Relaxed surfaces of MgPd3 (Pm-3m)

Miller indices refer to the conventional cell with roughly a = 3.9 Å. A slab's termination, or an adsorbate's site, needn't be the most stable one. Unless it was free, the lattice is the bulk crystal's, which may come from another functional.

A (111) slab with CO added as an adsorbate (CMg4OPd12), relaxed in RPBE with the first 8 atoms held:
18
Lattice="5.6711 0 0 2.8355 4.9113 0 0 0 21.2656" pbc="T T F"
Pd 1.422 0.821 5.933
Pd 4.249 0.821 5.933
Pd 2.836 3.269 5.933
Mg 5.671 3.274 5.981
Mg 2.836 1.637 8.199
Pd 5.671 1.639 8.238
Pd 4.255 4.092 8.238
Pd 7.087 4.092 8.238
Pd 2.836 0.003 10.541
Pd 4.249 2.45 10.541
Pd 1.423 2.45 10.541
Mg 2.837 4.909 10.577
Mg 5.673 3.27 12.784
Pd 1.416 0.812 12.901
Pd 4.261 0.812 12.9
Pd 2.838 3.275 12.9
C 2.839 4.906 14.222
O 2.839 4.905 15.412

A (111) slab with CO added as an adsorbate (CMg4OPd12), relaxed in RPBE with the first 8 atoms held:
18
Lattice="5.6711 0 0 2.8355 4.9113 0 0 0 21.2656" pbc="T T F"
Pd 1.422 0.821 5.933
Pd 4.249 0.821 5.933
Pd 2.836 3.269 5.933
Mg 5.671 3.274 5.981
Mg 2.836 1.637 8.199
Pd 5.671 1.639 8.238
Pd 4.255 4.092 8.238
Pd 7.087 4.092 8.238
Pd 4.256 2.452 10.533
Pd 7.083 2.452 10.533
Mg 2.835 4.906 10.523
Pd 5.67 4.899 10.536
Mg 5.67 3.267 12.782
Pd 1.398 0.801 12.928
Pd 4.273 0.8 12.928
Pd 2.835 3.29 12.926
C 2.836 1.632 14.19
O 2.837 1.632 15.382
